Relaxed point defects in ScHf5N4 (C2/m)

Each is one defect in a periodic cell, named by the atoms that it adds and removes. Nearby atoms may have rearranged, and its site needn't be the most stable one. Unless it was free, the lattice is the bulk crystal's, which may come from another functional.

Tc in place of one Hf atom (Hf29N24Sc6Tc), relaxed in r2SCAN:
60
Lattice="5.2096 -4.8438 6.2962 5.2096 4.8438 6.2962 -3.1993 0 12.6114" pbc="T T T"
Sc -0.004 0.002 0.023
Tc 3.458 0.003 4.222
Hf 3.465 -3.197 4.253
Hf 3.465 3.202 4.253
Hf 0.896 -1.577 5.242
Hf 0.896 1.582 5.242
N 3.081 -1.629 5.757
N 3.081 1.634 5.756
Sc -1.594 0.002 6.291
N 0.579 0.002 6.771
Hf 2.738 -3.238 7.242
Hf 2.773 0.003 7.167
Hf 2.737 3.243 7.242
N 4.836 -3.217 7.886
N 4.847 0.002 7.876
N 4.836 3.221 7.886
Hf 0.239 -1.614 8.305
Hf 0.239 1.618 8.305
Hf 4.347 -1.621 9.431
Hf 4.347 1.626 9.431
Hf -2.337 0.003 9.474
Hf 1.764 0.002 10.607
N 3.935 -3.224 10.999
N 3.938 0.002 10.984
N 3.935 3.228 10.999
Hf 6.073 0.002 11.577
N 8.281 0.002 12.021
N 1.46 -1.6 12.124
N 1.46 1.605 12.124
Sc 3.615 -1.618 12.602
Sc 3.615 1.623 12.602
N 5.763 -1.614 13.07
N 5.763 1.619 13.07
N -1.062 0.002 13.203
Hf 1.158 -3.224 13.625
Hf 1.158 3.228 13.625
Hf 1.144 0.002 13.674
N 3.297 -3.225 14.212
N 3.286 0.002 14.227
N 3.297 3.23 14.212
Hf 5.45 0.003 14.613
Hf -1.411 -1.574 14.719
Hf -1.411 1.579 14.719
Hf 9.513 0.002 15.726
Hf 2.808 -1.595 15.78
Hf 2.808 1.599 15.78
Hf 6.982 -1.612 16.891
Hf 6.982 1.616 16.891
N 2.389 -3.22 17.327
N 2.414 0.002 17.306
N 2.389 3.225 17.327
Hf 4.481 -3.224 17.983
Hf 4.487 0.002 17.955
Hf 4.481 3.229 17.982
N 6.675 0.002 18.421
Sc 2.019 -1.607 18.901
Sc 2.019 1.612 18.9
N 4.149 -1.616 19.47
N 4.149 1.62 19.47
Hf 3.804 0.002 20.954
